Relaxed structures: Cmcm Sr2Ta2O7(010) on F-43m GaAs(110)

1 cell of Sr2Ta2O7(010) on 1 of GaAs(110), with [100] along [1-10]; the film is strained by +1.0% and −0.7% in the plane and +0.0% along its normal. The learned potential PET-MAD placed the film on the substrate, for up to three pairs of terminations. DFT then relaxed up to 6 Å on each side of the interface, with the rest of the substrate held and the rest of the film rigid, and the same atoms of each slab alone.

The interface (12 As, 12 Ga, 28 O, 8 Sr and 8 Ta atoms), relaxed in r2SCAN+rVV10:
68
Lattice="3.9949 0 0 0 5.6497 0 0 0 64" pbc="T T F"
As 3.987 1.229 7.472
Ga 1.99 2.421 8.141
Ga 3.994 0.015 9.626
As 1.995 4.246 9.726
As 3.994 1.387 11.691
Ga 1.997 2.811 11.723
Ga 0 0 13.705
As 1.998 4.237 13.705
As 0 1.412 15.702
Ga 1.998 2.825 15.702
Ga 0 0 17.7
As 1.998 4.237 17.7
As 0 1.412 19.697
Ga 1.998 2.825 19.697
Ga 0 0 21.695
As 1.998 4.237 21.695
As 0 1.412 23.692
Ga 1.998 2.825 23.692
Ga 0.001 0.01 25.708
As 1.998 4.247 25.665
As 0.002 1.433 27.725
Ga 1.999 2.851 27.651
Ga 0.002 5.445 29.56
As 2 4.116 29.701
O 0.003 0.536 31.516
Sr 2.001 2.046 31.969
O 0.003 3.419 32.304
Ta 0.003 5.051 33.059
O 2.001 5.276 33.322
O 0.004 1.107 34.571
O 0.003 4.048 34.883
Ta 0.004 2.434 35.918
Sr 2.001 5.276 35.969
O 2.002 2.423 36.108
O 0.002 1.039 37.424
O 0.006 3.859 37.42
O 2.002 5.271 38.703
Sr 2.002 2.447 38.888
Ta 0.005 5.272 38.911
O 0.006 1.073 40.133
O 0.003 3.819 40.132
O 2.002 2.447 41.499
Ta 0.005 2.446 41.775
O 0.004 1.098 43.052
O 0.005 3.792 43.054
Sr 2.002 5.27 43.205
Sr 0.004 2.445 45.233
O 2.001 0.967 45.382
O 2.003 3.922 45.388
Ta 2.002 5.272 46.663
O 0.005 5.273 46.939
O 2.003 0.994 48.307
O 2 3.9 48.307
Ta 2.002 2.447 49.528
Sr 0.005 5.272 49.549
O 0.005 2.446 49.734
O 2 1.039 51.021
O 2.004 3.859 51.017
O 0.005 5.271 52.3
Sr 0.012 2.447 52.505
Ta 2.01 5.272 52.501
O 2.002 1.07 53.728
O 1.999 3.831 53.735
O 0.006 2.444 55.112
Ta 2.006 2.44 55.456
Sr 0.006 5.258 56.094
O 2.003 0.995 56.567
O 2.004 3.876 56.58

The strained slab of Cmcm Sr2Ta2O7(010) alone (28 O, 8 Sr and 8 Ta atoms), relaxed in r2SCAN+rVV10:
44
Lattice="3.9949 0 0 0 5.6497 0 0 0 38.4" pbc="T T F"
O 0.007 0.875 6.803
O 0.008 3.662 6.982
Sr 2.005 2.234 7.298
Ta 0.007 5.159 8.017
O 2.005 5.245 8.354
O 0.007 1.06 9.659
O 0.006 3.959 9.803
Ta 0.004 2.442 10.954
Sr 2.004 5.268 10.96
O 2.004 2.436 11.135
O 0.002 1.043 12.447
O 0.007 3.864 12.442
O 2.002 5.275 13.725
Sr 2.002 2.451 13.911
Ta 0.005 5.276 13.933
O 0.006 1.078 15.155
O 0.003 3.824 15.155
O 2.002 2.451 16.521
Ta 0.005 2.45 16.797
O 0.004 1.102 18.074
O 0.005 3.797 18.077
Sr 2.002 5.274 18.227
Sr 0.005 2.449 20.255
O 2.002 0.971 20.404
O 2.003 3.927 20.41
Ta 2.002 5.276 21.686
O 0.005 5.278 21.962
O 2.004 0.998 23.329
O 2.001 3.904 23.329
Ta 2.002 2.451 24.55
Sr 0.005 5.276 24.572
O 0.005 2.451 24.756
O 2 1.043 26.043
O 2.004 3.864 26.039
O 0.005 5.275 27.322
Sr 0.012 2.452 27.527
Ta 2.011 5.277 27.524
O 2.002 1.074 28.75
O 1.999 3.835 28.757
O 0.006 2.449 30.135
Ta 2.006 2.444 30.479
Sr 0.006 5.263 31.116
O 2.003 0.999 31.589
O 2.004 3.88 31.602
